Relaxed structures from a DFT study of O2 adsorbed on bare Si0.5Ge0.5(100), with buckled dimers (p(2×2))

They can include metastable forms and reference structures, such as a clean host or a free molecule. Learned potentials proposed many of the starting structures, and made any amorphous part.

A slab (Ge28H16O2Si28), relaxed in r2SCAN+rVV10 with the first 32 atoms held:
74
Lattice="11.0667 0 0 0 11.0667 0 0 0 27" pbc="T T F"
H 3.598 0.842 5.015
H 9.121 0.841 5.006
H 4.704 1.916 5.021
H 10.257 1.954 5.036
H 0.807 3.582 5.037
H 6.372 3.599 5.017
H 1.93 4.685 5.029
H 7.483 4.721 5.046
H 9.133 6.326 5.044
H 3.584 6.371 5
H 4.724 7.489 5.036
H 10.237 7.505 5.044
H 0.831 9.102 5.049
H 6.342 9.119 5.042
H 1.928 10.234 5.017
H 7.467 10.225 5.018
Ge 2.767 0 5.959
Ge 8.3 0 5.959
Si 0 2.767 5.959
Ge 5.533 2.767 5.959
Ge 2.767 5.533 5.959
Si 8.3 5.533 5.959
Si 0 8.3 5.959
Si 5.533 8.3 5.959
Si 1.383 1.383 7.343
Ge 6.917 1.383 7.343
Si 4.15 4.15 7.343
Ge 9.683 4.15 7.343
Si 1.383 6.917 7.343
Si 6.917 6.917 7.343
Ge 4.15 9.683 7.343
Ge 9.683 9.683 7.343
Si 5.548 -0.001 8.702
Si 2.706 2.811 8.653
Si 0.046 5.534 8.705
Ge 5.554 5.509 8.731
Ge 2.747 8.274 8.742
Si 8.273 8.306 8.696
Ge 11.051 0.052 8.766
Ge 8.344 2.716 8.804
Ge 4.163 1.463 9.958
Ge 9.726 6.962 10.043
Si 1.331 4.113 10.097
Si 6.991 4.163 10.095
Si 1.429 9.748 10.051
Ge 6.889 9.666 10.13
Ge 4.139 6.882 10.193
Si 9.682 1.346 10.282
Si 2.83 0.053 11.314
Si 8.335 5.571 11.404
Ge 5.509 2.867 11.462
Ge 11.042 8.526 11.493
Si 0.036 2.744 11.57
Ge 2.768 5.375 11.562
Si 5.562 8.244 11.553
Ge 8.224 11.018 11.689
Si 1.585 1.376 12.772
Si 6.968 6.841 12.84
Si 4.078 9.623 12.77
Ge 1.183 6.722 12.858
Ge 6.679 1.38 13.015
Ge 9.48 3.967 12.953
Si 9.485 9.504 13.091
Ge 3.891 3.873 13.177
Si 6.02 4.818 13.507
Si 10.073 6.128 13.633
Ge 2.044 8.78 13.684
Si 4.53 0.598 13.79
O 10.296 10.438 14.217
Si 0.825 10.795 14.261
Ge 7.625 3.207 14.482
Ge 8.513 7.765 14.506
Ge 2.65 1.771 15.04
O 1.49 0.27 15.617

A slab (Ge28H16Si28), relaxed in r2SCAN+rVV10 with the first 32 atoms held:
72
Lattice="11.0667 0 0 0 11.0667 0 0 0 27" pbc="T T F"
H 3.598 0.842 5.015
H 9.121 0.841 5.006
H 4.704 1.916 5.021
H 10.257 1.954 5.036
H 0.807 3.582 5.037
H 6.372 3.599 5.017
H 1.93 4.685 5.029
H 7.483 4.721 5.046
H 9.133 6.326 5.044
H 3.584 6.371 5
H 4.724 7.489 5.036
H 10.237 7.505 5.044
H 0.831 9.102 5.049
H 6.342 9.119 5.042
H 1.928 10.234 5.017
H 7.467 10.225 5.018
Ge 2.767 0 5.959
Ge 8.3 0 5.959
Si 0 2.767 5.959
Ge 5.533 2.767 5.959
Ge 2.767 5.533 5.959
Si 8.3 5.533 5.959
Si 0 8.3 5.959
Si 5.533 8.3 5.959
Si 1.383 1.383 7.343
Ge 6.917 1.383 7.343
Si 4.15 4.15 7.343
Ge 9.683 4.15 7.343
Si 1.383 6.917 7.343
Si 6.917 6.917 7.343
Ge 4.15 9.683 7.343
Ge 9.683 9.683 7.343
Si 2.72 2.816 8.672
Si 0.051 5.521 8.699
Ge 5.534 5.529 8.727
Ge 2.771 8.258 8.746
Si 8.249 8.315 8.685
Si 5.544 11.045 8.709
Ge 0.007 0.032 8.769
Ge 8.335 2.737 8.79
Ge 4.096 1.369 9.968
Ge 9.65 6.903 9.97
Si 1.375 4.155 10.137
Si 6.932 4.152 10.071
Si 1.412 9.675 10.062
Si 9.723 1.399 10.229
Ge 4.177 6.912 10.248
Ge 6.886 9.668 10.174
Ge 5.469 2.795 11.375
Si 8.229 5.599 11.359
Ge 11.037 8.319 11.389
Si 2.756 11.055 11.371
Si 0.059 2.763 11.557
Ge 8.356 11.044 11.622
Ge 2.744 5.481 11.655
Si 5.549 8.306 11.674
Ge 9.708 4.29 12.836
Si 1.509 1.373 12.857
Si 7.002 6.87 12.914
Si 4.028 9.711 12.872
Ge 6.87 1.404 12.987
Ge 4.188 4.04 13.037
Ge 1.437 7.081 13.016
Si 9.664 9.542 12.983
Si 0.662 10.401 13.605
Si 4.718 0.711 13.655
Ge 7.519 3.64 13.702
Si 10.351 6.416 13.684
Si 5.911 5.241 14.294
Ge 3.104 2.298 14.524
Ge 8.618 7.906 14.491
Ge 2.363 8.876 14.498
